Relaxed point defects in Re6C2N (Cmcm)

Each is one defect in a periodic cell, named by the atoms that it adds and removes. Nearby atoms may have rearranged, and its site needn't be the most stable one. Unless it was free, the lattice is the bulk crystal's, which may come from another functional.

Cu in place of one Re atom (C16CuN8Re47), relaxed in r2SCAN:
72
Lattice="0 -9.8733 0 -8.5577 4.9366 0 0 -4.9366 -9.7819" pbc="T T T"
Cu 0 -11.427 -8.777
Re -2.844 -11.519 -8.729
Re -7.127 -9.057 -8.724
Re -1.435 -9.055 -8.729
Re -4.285 -9.037 -8.725
Re -5.714 -6.583 -8.729
Re -2.848 -6.585 -8.734
Re 0 -6.587 -8.726
Re -7.122 -4.118 -8.729
Re -4.273 -4.101 -8.725
Re -1.431 -4.12 -8.724
Re -5.71 -1.649 -8.734
N 0 -8.248 -7.355
N -4.28 -10.686 -7.339
C -1.443 -10.697 -7.29
C -5.715 -8.221 -7.347
C -2.856 -8.23 -7.338
C -7.115 -5.761 -7.29
C -1.422 -5.77 -7.342
N -4.278 -5.75 -7.339
C -5.701 -3.293 -7.338
C -2.843 -3.284 -7.347
C -7.135 -0.833 -7.342
N 0 -13.216 -7.238
Re 0 -11.525 -6.008
Re -1.436 -9.063 -5.939
Re -4.283 -9.039 -5.948
Re -5.707 -6.582 -5.937
Re -2.848 -6.585 -5.941
Re 0 -6.587 -5.947
Re -7.122 -4.126 -5.939
Re -4.275 -4.103 -5.948
Re -1.434 -4.131 -5.939
Re -5.709 -1.649 -5.941
Re -2.851 -1.646 -5.937
Re -7.124 0.806 -5.939
Re -1.434 -5.759 -3.862
Re -7.124 -0.822 -3.862
Re -1.431 -10.693 -3.845
Re -5.714 -8.222 -3.838
Re -2.841 -8.221 -3.842
Re 0 -8.24 -3.84
Re -7.126 -5.756 -3.845
Re -4.279 -5.767 -3.832
Re -5.717 -3.285 -3.842
Re -2.844 -3.286 -3.838
Re 0 -3.309 -3.835
Re -4.279 -0.83 -3.832
C -1.416 -9.049 -2.438
C -5.706 -6.578 -2.447
C -2.85 -6.573 -2.445
N 0 -6.581 -2.435
C -7.142 -4.112 -2.438
N -4.283 -4.108 -2.436
C -1.43 -4.119 -2.445
N 0 -1.653 -2.442
C -5.708 -1.636 -2.445
C -2.852 -1.641 -2.447
C -7.128 0.817 -2.445
N -4.274 0.828 -2.436
Re 0 -8.203 -1.067
Re -4.282 -5.761 -1.06
Re -1.417 -5.766 -1.081
Re 0 -3.311 -1.053
Re -7.14 -0.829 -1.081
Re -4.275 -0.824 -1.06
Re -2.836 -8.216 -1.041
Re -7.126 -5.759 -1.05
Re -5.722 -3.28 -1.041
Re -2.85 -3.284 -1.048
Re -1.431 -0.823 -1.05
Re -5.708 1.653 -1.048

Cu in place of one C atom (C15CuN8Re48), relaxed in r2SCAN:
72
Lattice="0 -9.8733 0 -8.5577 4.9366 0 0 -4.9366 -9.7819" pbc="T T T"
Re -7.221 -9.101 -8.814
Re -4.183 -9.103 -8.803
Re -5.711 -6.48 -8.815
Re -2.839 -11.53 -8.734
Re -1.422 -9.057 -8.735
Re -8.546 -6.581 -8.723
Re -2.859 -6.593 -8.734
Re -0.007 -6.581 -8.725
Re -7.129 -4.109 -8.734
Re -4.278 -4.099 -8.724
Re -1.44 -4.122 -8.734
Re -5.712 -1.636 -8.733
N -0.015 -13.174 -7.336
N -4.26 -10.706 -7.336
C -1.413 -10.703 -7.336
Cu -5.703 -8.229 -7.336
C -2.853 -8.242 -7.336
C -7.119 -5.758 -7.336
C -1.439 -5.769 -7.336
N -4.284 -5.743 -7.336
N -8.555 -3.291 -7.336
C -5.708 -3.277 -7.336
C -2.853 -3.296 -7.336
C -7.14 -0.811 -7.336
Re -4.183 -9.103 -5.87
Re -1.422 -9.057 -5.938
Re -8.546 -6.581 -5.949
Re -2.859 -6.593 -5.939
Re -0.007 -6.581 -5.948
Re -5.711 -6.48 -5.858
Re -7.129 -4.109 -5.939
Re -4.278 -4.099 -5.948
Re -1.44 -4.122 -5.939
Re -2.839 -1.656 -5.939
Re -5.712 -1.636 -5.939
Re -7.221 0.772 -5.859
Re -1.428 -10.695 -3.844
Re -5.709 -8.222 -3.835
Re -2.829 -8.223 -3.824
Re 0 -8.235 -3.839
Re -1.436 -5.758 -3.843
Re -7.135 -5.739 -3.827
Re -4.267 -5.748 -3.817
Re -5.713 -3.283 -3.845
Re -2.848 -3.29 -3.848
Re -0.017 -3.296 -3.813
Re -7.133 -0.833 -3.828
Re -4.273 -0.848 -3.82
N -0.005 -1.646 -2.456
C -7.132 0.83 -2.452
N -4.278 0.827 -2.455
C -1.426 -9.059 -2.446
C -5.706 -6.577 -2.449
C -2.847 -6.584 -2.445
N -0.005 -6.583 -2.435
C -7.132 -4.106 -2.439
N -4.278 -4.11 -2.436
C -1.426 -4.122 -2.444
C -5.706 -1.641 -2.442
C -2.847 -1.647 -2.446
Re -0.017 -8.233 -1.078
Re -7.133 -5.769 -1.063
Re -4.273 -5.785 -1.071
Re -5.709 -3.286 -1.056
Re -2.829 -3.287 -1.067
Re 0 -3.299 -1.052
Re -7.135 -0.802 -1.064
Re -4.267 -0.811 -1.074
Re -2.848 -8.226 -1.043
Re -1.428 -5.758 -1.047
Re -1.436 -0.821 -1.048
Re -5.713 1.654 -1.046

Cu in place of one N atom (C16CuN7Re48), relaxed in r2SCAN:
72
Lattice="0 -9.8733 0 -8.5577 4.9366 0 0 -4.9366 -9.7819" pbc="T T T"
Re -7.041 -9.105 -8.812
Re -8.554 -6.47 -8.8
Re -1.51 -4.168 -8.812
Re -2.83 -11.528 -8.732
Re -4.268 -9.045 -8.723
Re -1.433 -9.043 -8.733
Re -5.721 -6.591 -8.732
Re -2.851 -6.59 -8.734
Re -7.117 -4.107 -8.733
Re -4.283 -4.109 -8.723
Re -5.7 -1.654 -8.734
Re -8.554 -1.623 -8.722
N -4.26 -10.702 -7.335
C -1.411 -10.685 -7.335
Cu -8.554 -8.224 -7.335
C -5.705 -8.244 -7.335
C -2.852 -8.226 -7.335
N -4.291 -5.766 -7.335
C -1.435 -5.753 -7.335
C -7.14 -5.748 -7.335
N -8.554 -3.271 -7.335
C -5.699 -3.289 -7.335
C -2.846 -3.307 -7.335
C -7.116 -0.816 -7.335
Re -4.268 -9.045 -5.947
Re -1.433 -9.043 -5.937
Re -5.721 -6.591 -5.939
Re -2.851 -6.59 -5.937
Re -8.554 -6.471 -5.87
Re -1.51 -4.168 -5.858
Re -7.117 -4.107 -5.937
Re -4.283 -4.109 -5.947
Re -5.7 -1.654 -5.937
Re -2.83 -1.655 -5.939
Re -8.554 -1.623 -5.948
Re -7.041 0.768 -5.858
Re -1.443 -10.673 -3.827
Re -5.689 -8.222 -3.816
Re -2.843 -8.224 -3.85
Re -4.277 -5.766 -3.833
Re -1.433 -5.77 -3.822
Re -7.108 -5.736 -3.827
Re -8.554 -3.294 -3.836
Re -5.707 -3.287 -3.85
Re -2.862 -3.285 -3.816
Re -7.118 -0.834 -3.822
Re -4.274 -0.829 -3.833
Re -8.554 1.645 -3.821
C -1.424 -4.106 -2.452
C -7.127 0.831 -2.452
C -1.424 -9.042 -2.437
C -5.696 -6.583 -2.447
C -2.855 -6.583 -2.441
C -7.127 -4.106 -2.437
N -4.275 -4.121 -2.444
N -8.554 -1.638 -2.448
C -5.696 -1.646 -2.441
C -2.855 -1.646 -2.447
N -4.275 0.816 -2.444
N -8.554 3.299 -2.44
Re -2.862 -8.222 -1.073
Re -7.118 -5.77 -1.067
Re -4.274 -5.766 -1.056
Re -1.443 -5.736 -1.061
Re -8.554 -3.292 -1.068
Re -5.689 -3.285 -1.073
Re -7.108 -0.799 -1.061
Re -4.277 -0.829 -1.056
Re -1.433 -0.834 -1.067
Re -8.554 1.642 -1.052
Re -2.843 -3.287 -1.039
Re -5.707 1.65 -1.039
